Relaxed surfaces of LaPrNi8Ru2 (Pmma)

Miller indices refer to the conventional cell with roughly a = 8.8 Å, b = 4.0 Å, c = 10.1 Å. A slab's termination, or an adsorbate's site, needn't be the most stable one. Unless it was free, the lattice is the bulk crystal's, which may come from another functional.

A (001) slab (8 La, 64 Ni, 8 Pr and 16 Ru atoms, net moment 47.1 μB), relaxed in r2SCAN with the first 52 atoms held:
96
Lattice="8.0495 0 0 0 8.819 0 0 0 35.6898" pbc="T T F"
Ni 2.012 0.018 12.818
Ni 6.037 0.018 12.818
Ni 2.012 4.391 12.818
Ni 6.037 4.391 12.818
La 0 6.614 13.972
La 4.025 6.614 13.972
Ni 0 0.732 14.131
Ni 4.025 0.732 14.131
Ni 2.012 2.205 14.141
Ni 6.037 2.205 14.141
Ni 0 3.678 14.131
Ni 4.025 3.678 14.131
Ru 2.012 0 15.331
Ru 6.037 0 15.331
Ru 2.012 4.409 15.331
Ru 6.037 4.409 15.331
Ni 0 5.141 16.532
Ni 4.025 5.141 16.532
Ni 2.012 6.614 16.522
Ni 6.037 6.614 16.522
Ni 0 8.087 16.532
Ni 4.025 8.087 16.532
La 0 2.205 16.691
La 4.025 2.205 16.691
Ni 2.012 4.428 17.845
Ni 6.037 4.428 17.845
Ni 2.012 8.801 17.845
Ni 6.037 8.801 17.845
Pr 0 6.614 19.001
Pr 4.025 6.614 19.001
Ni 0 0.732 19.141
Ni 4.025 0.732 19.141
Ni 0 3.678 19.141
Ni 4.025 3.678 19.141
Ni 2.012 2.205 19.187
Ni 6.037 2.205 19.187
Ru 2.012 0 20.344
Ru 6.037 0 20.344
Ru 2.012 4.409 20.344
Ru 6.037 4.409 20.344
Ni 0 5.141 21.547
Ni 4.025 5.141 21.547
Ni 2.012 6.614 21.501
Ni 6.037 6.614 21.501
Ni 0 8.087 21.547
Ni 4.025 8.087 21.547
Pr 0 2.205 21.687
Pr 4.025 2.205 21.687
Ni 2.012 0.018 22.843
Ni 6.037 0.018 22.843
Ni 2.012 4.391 22.843
Ni 6.037 4.391 22.843
Ni 2.012 4.227 7.963
Ni 6.037 4.227 7.963
Ni 0 3.48 9.022
Ni 4.025 3.48 9.022
Pr 0 6.595 9.003
Pr 4.025 6.595 9.003
Ni 0 0.864 9.238
Ni 4.025 0.864 9.238
Ni 2.012 2.189 9.267
Ni 6.037 2.189 9.267
Ru 2.012 4.45 10.305
Ru 6.037 4.45 10.305
Ru 2.012 8.802 10.29
Ru 6.037 8.802 10.29
Ni 0 5.176 11.498
Ni 4.025 5.176 11.498
Ni 2.012 6.621 11.456
Ni 6.037 6.621 11.456
Ni 0 8.065 11.498
Ni 4.025 8.065 11.498
Pr 0 2.214 11.701
Pr 4.025 2.214 11.701
La 0 6.628 23.955
La 4.025 6.628 23.955
Ni 0 0.782 24.193
Ni 4.025 0.782 24.193
Ni 2.012 2.211 24.185
Ni 6.037 2.211 24.185
Ni 0 3.643 24.183
Ni 4.025 3.643 24.183
Ru 2.012 0.053 25.373
Ru 6.037 0.053 25.373
Ru 2.012 4.384 25.38
Ru 6.037 4.384 25.38
Ni 0 5.287 26.407
Ni 4.025 5.287 26.407
Ni 2.012 6.598 26.42
Ni 6.037 6.598 26.42
Ni 0 7.891 26.65
Ni 4.025 7.891 26.65
La 0 2.203 26.709
La 4.025 2.203 26.709
Ni 2.012 8.63 27.715
Ni 6.037 8.63 27.715

A (001) slab (4 La, 32 Ni, 4 Pr and 8 Ru atoms, net moment 23.7 μB), relaxed in r2SCAN with the first 24 atoms held:
48
Lattice="4.0248 0 0 0 8.819 0 0 0 34.5358" pbc="T T F"
Pr 0 6.614 12.849
Ni 0 0.732 12.989
Ni 2.012 2.205 13.035
Ni 0 3.678 12.989
Ru 2.012 0 14.192
Ru 2.012 4.409 14.192
Ni 2.012 6.614 15.349
Ni 0 5.141 15.395
Ni 0 8.087 15.395
Pr 0 2.205 15.535
Ni 2.012 0.018 16.691
Ni 2.012 4.391 16.691
La 0 6.614 17.845
Ni 0 0.732 18.004
Ni 2.012 2.205 18.014
Ni 0 3.678 18.004
Ru 2.012 0 19.204
Ru 2.012 4.409 19.204
Ni 0 5.141 20.405
Ni 2.012 6.614 20.395
Ni 0 8.087 20.405
La 0 2.205 20.564
Ni 2.012 4.428 21.718
Ni 2.012 8.801 21.718
La 0 6.614 7.897
Ni 0 0.908 8.093
Ni 2.012 2.205 8.13
Ni 0 3.501 8.093
Ru 2.012 4.43 9.134
Ru 2.012 8.798 9.134
Ni 2.012 6.614 10.328
Ni 0 5.19 10.352
Ni 0 8.039 10.352
La 0 2.205 10.59
Ni 2.012 4.434 11.673
Ni 2.012 8.795 11.673
Pr 0 6.614 22.847
Ni 0 0.76 23.055
Ni 2.012 2.205 23.053
Ni 0 3.649 23.055
Ru 2.012 0.058 24.232
Ru 2.012 4.352 24.232
Ni 2.012 6.614 25.28
Ni 0 5.267 25.472
Ni 0 7.961 25.472
Pr 0 2.205 25.618
Ni 2.012 4.59 26.585
Ni 2.012 8.639 26.585

A (100) slab (4 La, 32 Ni, 4 Pr and 8 Ru atoms, net moment 26.2 μB), relaxed in r2SCAN with the first 24 atoms held:
48
Lattice="4.0248 0 0 0 10.0249 0 0 0 31.8051" pbc="T T F"
Ni 2.012 1.19 12.229
Pr 0 3.669 12.229
Ni 2.012 6.17 12.229
La 0 8.666 12.229
Ni 0 1.201 13.702
Ni 0 6.216 13.702
Ru 2.012 0 14.434
Ni 2.012 2.513 14.416
Ru 2.012 5.012 14.434
Ni 2.012 7.511 14.452
Ni 0 3.809 15.166
Ni 0 8.824 15.166
La 0 1.359 16.639
Ni 2.012 3.855 16.639
Pr 0 6.356 16.639
Ni 2.012 8.834 16.639
Ni 0 3.809 18.112
Ni 0 8.824 18.112
Ru 2.012 0 18.844
Ru 2.012 5.012 18.844
Ni 2.012 7.511 18.826
Ni 2.012 2.513 18.862
Ni 0 1.201 19.576
Ni 0 6.216 19.575
La 0 1.302 7.857
Pr 0 6.278 7.887
Ni 2.012 3.705 7.975
Ni 2.012 8.705 7.967
Ni 0 3.721 9.319
Ni 0 8.751 9.309
Ni 2.012 2.478 10.047
Ru 2.012 5 10
Ni 2.012 7.479 10.016
Ru 2.012 10.021 9.985
Ni 0 1.209 10.714
Ni 0 6.222 10.733
Pr 0 3.685 21.045
La 0 8.685 21.045
Ni 2.012 1.133 21.089
Ni 2.012 6.116 21.088
Ni 0 1.297 22.846
Ni 0 6.298 22.851
Ni 2.012 2.573 23.182
Ni 2.012 7.577 23.199
Ru 2.012 0.05 23.301
Ru 2.012 5.052 23.294
Ni 0 3.663 23.803
Ni 0 8.681 23.787

A (102) slab (6 La, 48 Ni, 6 Pr and 12 Ru atoms, net moment 40.9 μB), relaxed in r2SCAN with the first 24 atoms held:
72
Lattice="4.0248 0 0 0 20.2878 0 0 0 27.4003" pbc="T T F"
Ni 0 6.352 12.18
Ni 0 16.497 12.178
Ni 0 1.23 12.269
Ni 0 11.375 12.267
Ni 2.012 5.06 12.936
Ni 2.012 7.655 12.868
Ni 2.012 17.783 12.897
Ru 2.012 0 12.951
Ni 2.012 2.505 13.006
Ru 2.012 10.144 12.951
Ni 2.012 12.633 13.035
Ni 2.012 15.228 12.966
Ni 0 8.913 13.636
Ni 0 19.058 13.633
Ni 0 3.79 13.725
Ni 0 13.936 13.723
La 0 6.422 15.038
Ru 2.012 3.834 15.13
Ni 2.012 8.925 15.133
Ru 2.012 13.977 15.13
Pr 0 16.558 15.052
Ni 2.012 19.03 15.127
La 0 1.245 15.223
Pr 0 11.397 15.208
Ni 0 3.797 8.14
Ni 0 8.793 8.084
Ni 0 18.946 8.124
Ni 0 13.923 8.177
Ni 2.012 10.008 8.55
Ni 2.012 20.174 8.535
Ru 2.012 2.452 8.562
Ru 2.012 12.568 8.551
Ni 2.012 7.593 8.696
Ni 2.012 15.094 8.734
Ni 2.012 17.73 8.676
Ni 2.012 4.948 8.752
Ni 0 1.144 8.912
Ni 0 11.255 8.908
Ni 0 16.402 8.941
Ni 0 6.263 8.973
Ni 2.012 1.279 10.704
Ru 2.012 6.306 10.749
Ni 2.012 11.385 10.698
Ru 2.012 16.443 10.744
La 0 19.034 10.74
Pr 0 8.887 10.751
Pr 0 3.699 10.852
La 0 13.83 10.863
Ni 0 3.895 16.574
Ni 0 8.904 16.634
Ni 0 14.02 16.607
Ni 0 19.022 16.599
Ni 2.012 15.246 17.247
Ni 2.012 2.634 17.349
Ni 2.012 5.136 17.274
Ni 2.012 10.181 17.335
Ni 2.012 12.725 17.293
Ru 2.012 7.697 17.371
Ru 2.012 17.782 17.356
Ni 2.012 20.273 17.372
Ni 0 6.447 17.999
Ni 0 16.43 18.008
Ni 0 11.466 18.076
Ni 0 1.313 18.16
Ni 2.012 16.458 19.346
Ru 2.012 1.309 19.397
Pr 0 3.985 19.361
Ni 2.012 6.379 19.359
Ru 2.012 11.463 19.42
La 0 13.986 19.427
Pr 0 18.964 19.441
La 0 8.993 19.532

A (101) slab (4 La, 32 Ni, 4 Pr and 8 Ru atoms, net moment 25.9 μB), relaxed in r2SCAN with the first 18 atoms held:
48
Lattice="4.0248 0 0 0 13.3519 0 0 0 28.3708" pbc="T T F"
Pr 0 3.316 12.144
Ni 2.012 9.877 12.245
Ni 0 0.431 12.72
Ni 2.012 5.628 13.023
Ni 2.012 12.315 13.013
Ni 0 10.857 13.344
Ni 2.012 1.438 13.796
La 0 7.963 13.929
Ni 0 5.15 14.441
Ru 2.012 3.763 14.687
Ru 2.012 10.439 14.687
Ni 0 2.377 14.932
La 0 12.916 15.444
Ni 2.012 6.089 15.578
Ni 0 10.021 16.029
Ni 2.012 1.899 16.351
Ni 2.012 8.564 16.361
Ni 0 7.096 16.653
Ru 2.012 11.282 8.07
Ni 0 12.66 8.069
Ru 2.012 4.512 8.191
Ni 0 10.021 8.599
La 0 7.045 8.811
Ni 2.012 0.171 9.042
Ni 0 4.039 9.33
Ni 0 1.307 9.697
Ni 2.012 2.645 9.712
Ni 2.012 9.466 9.737
Ni 2.012 5.182 10.483
Pr 0 11.786 10.698
Ni 0 8.898 11.017
Ru 2.012 7.528 11.307
Ru 2.012 0.885 11.382
Ni 0 6.162 11.589
Pr 0 4.241 17.141
Ni 2.012 10.928 17.116
Ni 0 1.439 17.708
Ru 2.012 6.659 18.008
Ru 2.012 13.313 18.054
Ni 0 11.796 18.201
Ni 2.012 2.353 18.806
Pr 0 9.014 18.842
Ni 2.012 4.652 19.51
Ni 0 6 19.481
Ni 2.012 11.394 19.476
Ni 0 3.357 19.684
La 0 0.448 20.238
Ni 2.012 6.933 20.352

A (100) slab (8 La, 64 Ni, 8 Pr and 16 Ru atoms, net moment 51.8 μB), relaxed in r2SCAN:
96
Lattice="4.0248 0 0 0 20.0498 0 0 0 33.2779" pbc="T T F"
La 0 1.323 8.012
Pr 0 6.237 7.966
Ni 2.012 8.646 7.989
Ni 2.012 3.673 8.054
Ni 0 8.849 9.281
Ni 0 3.723 9.406
Ni 0 18.693 9.446
Ni 0 13.697 9.474
Ru 2.012 10.123 9.908
Ru 2.012 5.03 10.045
Ni 2.012 7.526 10.037
Ru 2.012 15.055 9.974
Ni 2.012 17.546 9.987
Ru 2.012 20.024 9.968
Ni 2.012 2.493 10.14
Ni 2.012 12.604 10.099
Ni 0 11.363 10.425
Ni 0 16.293 10.386
Ni 0 1.258 10.79
Ni 0 6.261 10.802
Ni 2.012 1.171 12.223
La 0 8.767 12.19
Ni 2.012 11.217 12.195
Pr 0 13.727 12.233
Ni 2.012 16.146 12.168
La 0 18.669 12.221
Pr 0 3.705 12.303
Ni 2.012 6.217 12.254
Ni 0 1.184 13.685
Ni 0 6.28 13.706
Ni 0 11.259 13.734
Ni 0 16.248 13.724
Ru 2.012 0.009 14.437
Ni 2.012 2.523 14.426
Ni 2.012 7.542 14.443
Ru 2.012 10.045 14.428
Ni 2.012 12.557 14.393
Ru 2.012 15.054 14.432
Ni 2.012 17.544 14.424
Ru 2.012 5.04 14.454
Ni 0 8.826 15.146
Ni 0 3.835 15.209
Ni 0 13.829 15.169
Ni 0 18.849 15.151
La 0 1.36 16.63
Pr 0 6.375 16.641
Ni 2.012 8.841 16.639
La 0 11.384 16.648
Ni 2.012 13.888 16.626
Pr 0 16.4 16.637
Ni 2.012 18.866 16.639
Ni 2.012 3.863 16.652
Ni 0 3.804 18.109
Ni 0 8.824 18.127
Ni 0 13.86 18.069
Ni 0 18.851 18.132
Ru 2.012 5.029 18.846
Ru 2.012 10.034 18.841
Ru 2.012 15.065 18.824
Ni 2.012 17.567 18.835
Ru 2.012 0.02 18.85
Ni 2.012 2.532 18.884
Ni 2.012 7.519 18.854
Ni 2.012 12.548 18.852
Ni 0 1.234 19.544
Ni 0 6.223 19.554
Ni 0 11.209 19.593
Ni 0 16.305 19.572
Pr 0 3.702 21.045
Pr 0 13.73 20.974
Ni 2.012 16.242 21.024
Ni 2.012 1.192 21.083
Ni 2.012 6.122 21.11
La 0 8.644 21.057
Ni 2.012 11.196 21.054
La 0 18.792 21.088
Ni 0 11.283 22.488
Ni 0 16.286 22.476
Ni 0 1.338 22.853
Ni 0 6.268 22.891
Ni 2.012 12.517 23.138
Ni 2.012 2.579 23.179
Ru 2.012 15.055 23.233
Ni 2.012 17.551 23.241
Ru 2.012 5.03 23.304
Ni 2.012 7.521 23.291
Ru 2.012 9.999 23.31
Ru 2.012 0.098 23.37
Ni 0 3.672 23.804
Ni 0 8.668 23.832
Ni 0 13.748 23.872
Ni 0 18.874 23.997
Ni 2.012 13.698 25.224
La 0 11.348 25.266
Pr 0 16.262 25.312
Ni 2.012 18.671 25.289
